Relaxed structures from a DFT study of Al substituting for Ir at the asymmetric 52.2° grain boundary (3 -4 0)/(2 -11 10) (Σ75) in CsCl-type IrAl

They can include metastable forms and reference structures, such as a clean host or a free molecule. Learned potentials proposed many of the starting structures, and made any amorphous part.

A form of the boundary (Al167Ir159), relaxed in r2SCAN:
326
Lattice="8.9808 0 0.0049 -2.9936 14.968 -0.0072 -1.5237 -5.0724 33.5899" pbc="T T T"
Ir 1.496 -0.002 0.01
Ir 4.49 0 0
Al -0.006 12.868 0.3
Al 2.99 12.87 0.301
Al 5.982 12.869 0.3
Ir -1.503 10.766 0.591
Ir 1.49 10.771 0.588
Ir 4.483 10.773 0.585
Al -0.003 8.67 0.892
Al 2.989 8.672 0.888
Al 5.983 8.674 0.885
Ir 1.498 6.578 1.207
Ir 4.494 6.59 1.196
Ir 7.486 6.586 1.203
Al 0.008 4.497 1.523
Al 3.002 4.498 1.52
Al 5.994 4.497 1.516
Ir 1.508 2.396 1.785
Ir 4.497 2.389 1.788
Ir 7.492 2.4 1.779
Al 0.002 0.297 2.104
Al 3.002 0.292 2.096
Al 5.988 0.294 2.097
Ir -1.499 13.166 2.379
Ir 1.492 13.161 2.383
Ir 4.484 13.172 2.371
Al -0.013 11.058 2.693
Al 2.983 11.063 2.689
Al 5.975 11.068 2.685
Ir -1.508 8.96 2.977
Ir 1.488 8.95 2.969
Ir 4.487 8.971 2.964
Al 3.004 6.871 3.341
Al 5.99 6.867 3.329
Al -0.005 6.871 3.353
Ir 1.511 4.792 3.602
Ir 4.503 4.789 3.588
Ir 7.493 4.789 3.592
Al 0.026 2.692 3.88
Al 3.014 2.699 3.894
Al 5.99 2.692 3.879
Ir 1.529 0.595 4.161
Ir 4.498 0.583 4.181
Ir 7.479 0.591 4.156
Al 0.008 13.442 4.503
Al -2.998 13.459 4.493
Al 2.967 13.452 4.509
Ir 1.474 11.326 4.747
Ir 4.473 11.373 4.731
Ir -1.525 11.35 4.751
Al -0.035 9.246 5.091
Al 2.986 9.25 5.055
Al 5.962 9.246 5.079
Ir -1.503 7.159 5.407
Ir 1.504 7.169 5.415
Ir 4.491 7.164 5.381
Al 0.016 5.096 5.765
Al 3.061 5.1 5.806
Al 5.977 5.121 5.807
Ir 1.546 3.004 5.944
Ir 7.503 2.986 5.894
Ir 4.527 2.98 5.954
Al 0.039 0.867 6.192
Al 5.906 0.841 6.403
Al 3.107 0.874 6.393
Ir -1.497 13.729 6.518
Ir 4.463 13.719 6.547
Ir 1.461 13.732 6.574
Al -0.111 11.647 6.88
Al 2.979 11.677 6.878
Al 5.915 11.689 6.932
Ir -1.587 9.501 7.149
Ir 1.477 9.56 7.097
Ir 4.447 9.552 7.098
Al -0.05 7.432 7.602
Al 3.135 7.462 7.609
Ir -1.484 5.334 7.843
Ir 1.539 5.405 7.825
Al 6.049 3.125 7.977
Al 0.017 3.251 7.969
Al 3.055 3.221 8.099
Ir 4.597 5.354 8.051
Ir 1.515 1.125 8.228
Ir 7.567 1.054 8.193
Al 6.077 7.535 8.426
Al 0.044 -0.911 8.604
Al 6.144 -1.221 8.781
Ir 1.283 12.036 8.934
Al -0.085 9.831 9.027
Al 3.02 -0.696 9.084
Al 5.716 10.116 9.128
Al 2.978 10.233 9.083
Ir -1.638 12.039 9.081
Ir 1.606 7.782 9.529
Al 5.991 1.138 9.951
Ir 3.62 1.718 10.061
Ir -1.4 3.271 10.073
Al 0.189 5.419 10.118
Al 1.113 2.447 10.201
Al 5.053 3.87 10.271
Ir 2.632 4.608 10.312
Al 4.069 6.687 10.373
Ir 6.637 5.91 10.525
Al -0.701 7.916 10.872
Ir 5.751 8.543 11.008
Al 3.208 9.07 11.234
Ir 0.799 10.096 11.22
Al -1.702 10.661 11.241
Ir 4.727 11.265 11.228
Al 2.331 12.161 11.239
Al 0.269 -1.53 11.408
Ir -0.224 12.813 11.463
Ir 6.76 -0.754 11.584
Al 4.213 -0.091 11.711
Al -0.796 1.36 11.839
Ir 1.657 0.625 11.905
Ir 5.683 2.094 12.166
Al 3.154 2.817 12.206
Ir 0.681 3.539 12.336
Al 7.163 4.209 12.386
Al 2.168 5.691 12.505
Ir 4.655 4.895 12.555
Ir -0.29 6.253 12.767
Al 6.222 6.926 12.847
Al 1.252 8.301 12.97
Ir 3.742 7.607 13.072
Ir -1.222 9.034 13.187
Al 5.253 9.729 13.206
Ir 2.771 10.445 13.358
Al 0.257 11.156 13.41
Ir -2.247 11.829 13.501
Al 4.25 12.523 13.494
Ir 4.736 -1.751 13.674
Al 2.238 -1.056 13.726
Ir -0.276 -0.366 13.855
Al 6.235 0.321 13.916
Ir 3.733 1.049 14.082
Al 1.219 1.739 14.118
Ir -1.274 2.446 14.268
Al 5.197 3.168 14.398
Ir 2.702 3.859 14.506
Al 0.214 4.556 14.608
Ir 6.689 5.238 14.747
Al 4.22 5.933 14.866
Ir 1.727 6.645 14.942
Al -0.755 7.345 15.028
Ir 5.762 8.053 15.173
Al 3.248 8.756 15.246
Ir 0.76 9.444 15.341
Al -1.742 10.147 15.428
Ir 4.75 10.84 15.525
Al 2.247 11.532 15.6
Ir -0.257 12.231 15.707
Al 0.238 -2.037 15.773
Ir 6.722 -1.354 15.862
Al 4.231 -0.652 15.956
Ir 1.732 0.045 16.05
Al -0.763 0.731 16.136
Ir 5.719 1.437 16.253
Al 3.227 2.14 16.36
Ir 0.735 2.832 16.458
Al -1.754 3.526 16.564
Ir 4.729 4.235 16.703
Al 2.241 4.942 16.794
Ir -0.247 5.648 16.886
Al 6.236 6.357 17.025
Ir 3.747 7.052 17.131
Al 1.255 7.743 17.229
Ir -1.237 8.446 17.336
Al 5.245 9.152 17.453
Ir 2.75 9.838 17.539
Al 0.251 10.535 17.633
Ir -2.241 11.237 17.727
Al 4.244 11.92 17.815
Ir 4.739 -2.347 17.882
Al 2.235 -1.649 17.988
Ir -0.268 -0.957 18.064
Al 6.224 -0.264 18.161
Ir 3.722 0.439 18.248
Al 1.234 1.127 18.343
Ir -1.28 1.831 18.416
Al 5.237 2.538 18.561
Ir 2.755 3.238 18.647
Al 0.262 3.95 18.723
Ir -2.207 4.645 18.842
Al 4.268 5.327 18.981
Ir 1.78 6.024 19.083
Al -0.715 6.715 19.191
Ir 5.756 7.437 19.321
Al 3.263 8.144 19.471
Ir 0.749 8.834 19.507
Al -1.753 9.562 19.673
Ir 4.758 10.25 19.734
Al 2.244 10.939 19.863
Ir -0.254 11.634 19.915
Al 0.232 -2.64 20.095
Ir 6.729 -1.946 20.087
Al 4.225 -1.273 20.179
Ir 1.711 -0.562 20.231
Al -0.771 0.154 20.382
Ir 5.704 0.849 20.402
Ir 0.739 2.277 20.517
Al 3.229 1.583 20.618
Al -1.74 2.957 20.742
Ir 4.772 3.63 20.822
Ir -0.173 4.988 21.034
Al 2.314 4.193 21.084
Al -2.681 5.674 21.203
Ir 3.801 6.344 21.252
Al 1.328 7.066 21.383
Ir -1.201 7.789 21.423
Al 5.278 8.523 21.749
Ir 2.825 9.258 21.684
Al 0.269 9.974 21.878
Ir -2.278 10.637 22.005
Ir 4.706 -2.929 22.126
Al 4.213 11.413 22.181
Al 6.183 -0.777 22.347
Al 2.151 -2.278 22.35
Ir -0.245 -1.382 22.361
Ir 3.683 -0.213 22.369
Al 1.274 0.813 22.355
Ir -1.269 1.341 22.581
Al 5.183 1.968 22.717
Ir -2.155 3.973 23.064
Al 0.413 3.196 23.216
Ir 1.85 5.275 23.277
Al -0.571 6.013 23.318
Al 3.369 7.436 23.388
Al 4.293 4.465 23.471
Ir -3.099 6.613 23.511
Ir 0.862 8.165 23.527
Al -1.509 8.745 23.638
Ir 2.876 2.102 24.06
Ir 6.12 -2.156 24.508
Al 1.504 -0.35 24.506
Al -1.234 -0.233 24.46
Al 1.462 10.579 24.505
Al 4.567 0.052 24.562
Ir 3.199 -2.153 24.655
Al -1.662 11.104 24.808
Al 4.438 10.795 24.985
Al -1.596 2.348 25.163
Ir -3.085 8.829 25.396
Ir 2.967 8.758 25.361
Ir -0.115 4.529 25.538
Al 1.427 6.662 25.49
Al 4.465 6.632 25.62
Al -1.567 6.758 25.611
Ir 5.966 4.549 25.745
Ir 2.943 4.478 25.764
Al 1.347 2.421 25.98
Al 4.532 2.451 25.987
Ir 6.069 0.382 26.44
Ir 0.035 0.332 26.491
Ir 3.005 0.324 26.492
Al -1.433 -1.805 26.657
Al 1.503 -1.794 26.711
Al 4.592 -1.764 26.709
Ir 0.019 -3.836 27.042
Ir 3.021 -3.849 27.014
Ir 5.979 -3.846 27.071
Al -1.424 9.043 27.186
Al 1.375 9.009 27.196
Al 4.443 9.016 27.397
Ir -0.045 6.903 27.635
Ir 2.936 6.879 27.645
Ir -3.021 6.898 27.695
Al -1.495 4.762 27.781
Al 1.421 4.783 27.783
Al 4.465 4.788 27.824
Ir -0.009 2.719 28.208
Ir 2.978 2.714 28.174
Ir 5.985 2.725 28.181
Al -1.48 0.637 28.51
Al 1.496 0.633 28.534
Al 4.517 0.638 28.498
Ir 6.007 -1.467 28.838
Ir 3.008 -1.443 28.842
Ir 0.009 -1.49 28.857
Al 1.515 -3.569 29.08
Al 4.474 -3.559 29.086
Al 7.48 -3.576 29.096
Ir -2.997 9.292 29.433
Ir -0.016 9.3 29.408
Ir 2.953 9.288 29.428
Al -1.508 7.192 29.71
Al 1.468 7.184 29.695
Al 4.456 7.191 29.709
Ir -3.011 5.095 29.997
Ir -0.021 5.094 30.001
Ir 2.971 5.091 29.987
Al 1.478 3.013 30.248
Al 4.487 3.012 30.236
Al -1.509 3.016 30.26
Ir -0.005 0.913 30.625
Ir 2.994 0.933 30.62
Ir 5.99 0.923 30.612
Al -1.493 -1.184 30.904
Al 1.499 -1.18 30.9
Al 4.495 -1.175 30.896
Ir -0.002 -3.288 31.217
Ir 2.99 -3.278 31.206
Ir 5.981 -3.282 31.21
Al -1.506 9.589 31.492
Al 1.48 9.592 31.493
Al 4.48 9.586 31.484
Ir -3.01 7.483 31.81
Ir -0.015 7.494 31.801
Ir 2.974 7.488 31.804
Al -1.512 5.386 32.073
Al 1.48 5.385 32.069
Al 4.474 5.386 32.066
Ir -3.004 3.297 32.386
Ir -0.012 3.293 32.393
Ir 2.984 3.306 32.382
Al -1.501 1.209 32.704
Al 1.493 1.211 32.701
Al 4.485 1.213 32.697
Ir -0.001 -0.89 33.004
Ir 2.992 -0.888 33.001
Ir 5.985 -0.883 32.998
Al -1.5 -2.986 33.289
Al 1.492 -2.987 33.288
Al 4.488 -2.985 33.289
Ir 2.986 9.885 33.579

A form of the boundary (Al165Ir157), relaxed in r2SCAN:
322
Lattice="8.9808 0 -0.0023 -2.9936 14.968 0.0096 -1.0126 -5.5749 33.1944" pbc="T T T"
Ir 1.497 0.01 0.011
Ir 4.49 0 0
Al -0.01 12.878 0.325
Al 2.981 12.875 0.326
Al 5.975 12.877 0.326
Ir -1.51 10.77 0.613
Ir 1.485 10.768 0.607
Ir 4.475 10.773 0.603
Al -0.011 8.671 0.908
Al 2.993 8.672 0.915
Al 5.983 8.674 0.907
Ir 1.504 6.578 1.195
Ir 4.497 6.586 1.189
Ir 7.49 6.583 1.19
Al 0.018 4.49 1.491
Al 3.01 4.494 1.495
Al 6 4.488 1.486
Ir 7.501 2.381 1.743
Ir 1.513 2.39 1.775
Ir 4.498 2.387 1.761
Al 0.001 0.287 2.11
Al 2.983 0.286 2.112
Al 5.991 0.284 2.106
Ir -1.513 13.177 2.395
Ir 1.481 13.169 2.395
Ir 4.474 13.164 2.397
Al -0.019 11.067 2.706
Al 2.971 11.068 2.711
Al 5.962 11.066 2.699
Ir -1.51 8.96 2.998
Ir 1.48 8.951 2.984
Ir 4.496 8.965 3.001
Al 0.006 6.866 3.33
Al 3.019 6.87 3.336
Al 5.995 6.866 3.322
Ir 7.508 4.76 3.537
Ir 1.529 4.778 3.581
Ir 4.514 4.774 3.564
Al 0.047 2.671 3.848
Al 6.006 2.668 3.825
Al 3.018 2.676 3.872
Ir 1.492 0.586 4.205
Ir 4.481 0.577 4.158
Ir 7.489 0.588 4.154
Al -0.04 13.46 4.562
Al 2.974 13.461 4.571
Al 5.949 13.484 4.554
Ir -1.554 11.362 4.745
Ir 1.456 11.366 4.739
Ir 4.462 11.367 4.757
Al 2.959 9.256 5.044
Al -0.079 9.263 5.176
Al 6.073 9.251 5.256
Ir 1.519 7.15 5.399
Ir 4.53 7.131 5.398
Ir -1.484 7.15 5.372
Al 0.059 5.077 5.701
Al 6.022 5.066 5.716
Ir 7.547 2.918 5.843
Al 3.074 5.072 5.764
Ir 4.569 2.913 5.908
Ir 1.568 2.932 5.964
Al 5.953 0.794 6.296
Al 3.011 0.841 6.395
Al 0.006 0.863 6.546
Ir 1.415 13.74 6.597
Ir -1.55 13.77 6.632
Ir 4.488 13.793 6.622
Al -0.203 11.54 6.826
Al 5.914 11.614 6.872
Al 2.942 11.731 6.878
Ir 4.402 9.434 7.05
Ir 1.509 9.576 7.085
Al -0.005 7.471 7.501
Ir -1.439 5.382 7.725
Al 3.039 7.429 7.727
Ir 1.596 5.363 7.841
Al 6.209 3.143 7.872
Al 0.041 3.312 7.855
Ir 4.622 5.277 7.904
Al 6.038 7.544 7.9
Al 3.185 3.121 7.967
Ir -0.923 9.454 8.796
Al 2.615 -0.625 8.9
Al 5.579 10.103 9.024
Ir -1.908 12.242 9.062
Al 4.502 12.922 9.088
Ir 3.042 10.826 9.15
Ir 0.004 0.009 9.344
Al 0.614 11.499 9.285
Ir 5.009 -1.333 9.403
Al 1.423 8.951 9.404
Al 6.473 0.697 9.571
Ir 3.953 1.435 9.729
Al 1.446 2.032 9.872
Ir -1.148 2.823 9.922
Al 0.362 4.948 10.065
Al 5.325 3.564 10.18
Ir 2.91 4.221 10.165
Al 4.46 6.392 10.217
Ir 6.881 5.593 10.387
Ir 2.012 6.89 10.481
Al -0.544 7.645 10.543
Ir 6.026 8.371 10.75
Al 3.567 9.044 10.832
Al -1.408 10.504 11.026
Ir 5.019 11.223 11.178
Al 0.491 -1.643 11.307
Al 2.443 11.879 11.266
Ir -0.04 12.654 11.387
Ir 6.984 -0.984 11.539
Al 4.46 -0.267 11.582
Ir 1.944 0.417 11.736
Al -0.533 1.099 11.701
Ir 5.948 1.804 11.965
Al 3.439 2.503 11.981
Ir 0.936 3.235 12.112
Al -1.546 3.926 12.194
Ir 4.921 4.628 12.389
Al 2.447 5.309 12.424
Ir -0.033 6.005 12.52
Al 6.462 6.706 12.62
Al 1.467 8.174 12.635
Ir 3.979 7.397 12.725
Ir -0.982 8.8 12.945
Al 5.506 9.493 13.003
Ir 3.002 10.196 13.147
Al 0.521 10.847 13.07
Ir -1.998 11.601 13.325
Al 4.492 12.295 13.42
Ir 4.975 -1.975 13.536
Al 2.47 -1.272 13.622
Ir -0.023 -0.578 13.707
Al 6.469 0.107 13.798
Ir 3.963 0.813 13.921
Al 1.465 1.519 13.966
Ir -1.021 2.214 14.103
Al 5.46 2.912 14.207
Ir 2.964 3.603 14.325
Al 0.474 4.314 14.389
Ir 6.959 5.009 14.524
Al 4.457 5.715 14.632
Ir 1.975 6.419 14.695
Al -0.511 7.11 14.787
Ir 5.962 7.793 14.933
Al 3.483 8.501 14.993
Ir 1 9.199 15.099
Al -1.496 9.899 15.189
Ir 5.001 10.597 15.331
Al 2.487 11.291 15.409
Ir -0.007 11.987 15.494
Al 0.489 -2.277 15.591
Ir 6.961 -1.578 15.705
Al 4.467 -0.882 15.815
Ir 1.972 -0.177 15.901
Al -0.516 0.515 15.982
Ir 5.97 1.214 16.102
Al 3.477 1.903 16.209
Ir 0.991 2.612 16.286
Al -1.505 3.306 16.386
Ir 4.975 4.003 16.511
Al 2.483 4.706 16.599
Ir -0.001 5.39 16.69
Al 6.48 6.087 16.815
Ir 3.983 6.781 16.916
Al 1.498 7.49 16.993
Ir -0.995 8.179 17.099
Al 5.49 8.878 17.219
Ir 3.003 9.57 17.3
Al 0.507 10.275 17.387
Ir -1.987 10.971 17.497
Al 4.486 11.67 17.61
Ir 4.981 -2.594 17.708
Al 2.488 -1.898 17.793
Ir -0.027 -1.203 17.871
Al 6.471 -0.506 18.013
Ir 3.975 0.194 18.102
Al 1.492 0.892 18.209
Ir -0.987 1.6 18.269
Al 5.485 2.283 18.414
Ir 2.999 2.974 18.506
Al 0.517 3.678 18.57
Ir -1.984 4.384 18.678
Al 4.501 5.079 18.812
Ir 2.011 5.79 18.877
Al -0.485 6.481 18.995
Ir 5.996 7.179 19.099
Al 3.509 7.874 19.236
Ir 1.011 8.58 19.281
Al -1.494 9.286 19.404
Ir 4.997 9.971 19.495
Al 2.504 10.665 19.58
Ir 0 11.368 19.665
Al 0.483 -2.902 19.782
Ir 6.973 -2.208 19.876
Al 4.454 -1.454 20.132
Ir 1.972 -0.803 20.055
Al -0.532 -0.1 20.199
Ir 5.957 0.593 20.257
Ir 0.995 1.996 20.477
Al 3.508 1.219 20.567
Al -1.488 2.687 20.581
Ir 5.007 3.388 20.681
Al 2.527 4.084 20.778
Ir 0.054 4.765 20.812
Al 6.521 5.467 21.008
Ir 4.038 6.158 21.09
Al 1.536 6.89 21.221
Ir -0.973 7.589 21.237
Al 5.507 8.294 21.501
Ir 3.03 8.976 21.466
Al 0.515 9.66 21.62
Ir -2.009 10.377 21.663
Ir 5.015 -3.261 21.815
Al 2.532 -2.486 21.935
Al 4.484 11.036 21.895
Ir -0.044 -1.83 22.024
Al 6.383 -1.111 22.176
Al 1.408 0.349 22.37
Ir -1.052 1.022 22.452
Al 5.519 1.748 22.659
Ir 2.963 2.503 22.72
Ir -1.907 3.8 22.815
Al 0.514 3.001 22.985
Ir 2.065 5.172 23.037
Al -0.35 5.829 23.021
Al 4.613 4.445 23.136
Ir 6.123 6.57 23.279
Al 3.528 7.361 23.33
Ir 1.021 7.958 23.473
Al -1.498 8.696 23.63
Al 3.552 0.442 23.797
Ir -0.034 10.726 23.799
Al 4.361 -2.106 23.917
Ir 4.97 9.384 23.858
Al 0.473 -3.529 24.114
Ir 6.882 -2.849 24.14
Ir 1.933 -1.433 24.051
Al -0.604 -0.71 24.178
Al 2.36 10.018 24.302
Ir 5.898 -0.061 24.406
Al 1.79 6.272 25.234
Al -1.064 1.849 25.301
Ir 0.352 4.116 25.298
Al 4.934 6.081 25.346
Al -1.235 6.25 25.33
Ir 3.379 4.03 25.361
Al 1.935 1.964 25.475
Ir 6.413 4.011 25.476
Al 4.98 1.922 25.701
Ir 3.466 -0.183 26.117
Ir 0.572 -0.041 26.152
Al 2.032 -2.338 26.324
Al -0.939 -2.221 26.329
Al 5.177 -2.147 26.376
Ir 0.487 -4.4 26.579
Ir 6.524 -4.377 26.57
Ir 3.56 -4.347 26.604
Al 4.968 8.53 26.655
Al 1.964 8.552 26.807
Al -0.979 8.599 26.905
Ir 3.407 6.461 27.237
Ir 0.406 6.48 27.293
Al 1.901 4.321 27.438
Ir -2.573 6.475 27.359
Al -1.047 4.327 27.485
Al 4.915 4.317 27.5
Ir 3.455 2.243 27.803
Ir 6.459 2.243 27.829
Ir 0.444 2.263 27.804
Al -1.098 0.142 27.945
Al 5.054 0.131 28.025
Al 2.016 0.137 28.157
Ir 0.513 -1.973 28.445
Ir 3.519 -1.973 28.462
Ir 6.528 -1.969 28.457
Al -0.974 -4.091 28.648
Al 2.001 -4.068 28.631
Al 5.014 -4.067 28.639
Ir -2.515 8.805 29.048
Ir 0.493 8.816 29.044
Ir 3.482 8.808 28.996
Al 1.957 6.717 29.329
Al -1.032 6.725 29.376
Al 4.928 6.722 29.353
Ir 0.461 4.619 29.637
Ir 3.446 4.615 29.621
Ir -2.533 4.633 29.665
Al -1.02 2.527 29.88
Al 1.955 2.523 29.866
Al 4.968 2.527 29.872
Ir 0.479 0.428 30.201
Ir 3.495 0.442 30.218
Ir 6.484 0.433 30.204
Al -0.987 -1.673 30.502
Al 2.003 -1.675 30.491
Al 4.994 -1.674 30.496
Ir 0.5 -3.771 30.804
Ir 3.494 -3.776 30.807
Ir 6.488 -3.784 30.807
Al -1.016 9.109 31.095
Al 1.991 9.107 31.09
Al 4.973 9.106 31.092
Ir 0.477 7.006 31.44
Ir 3.461 7.003 31.427
Ir -2.526 7.012 31.458
Al -1.025 4.905 31.716
Al 1.965 4.899 31.706
Al 4.956 4.903 31.71
Ir -2.515 2.81 32.012
Ir 0.477 2.807 32.013
Ir 3.471 2.815 32.006
Al -1.009 0.719 32.295
Al 1.982 0.721 32.287
Al 4.986 0.722 32.294
Ir 0.5 -1.38 32.599
Ir 3.49 -1.375 32.595
Ir 6.485 -1.377 32.589
Al -1.001 -3.484 32.875
Al 1.993 -3.482 32.876
Al 4.984 -3.485 32.877
Ir 3.478 9.383 33.191
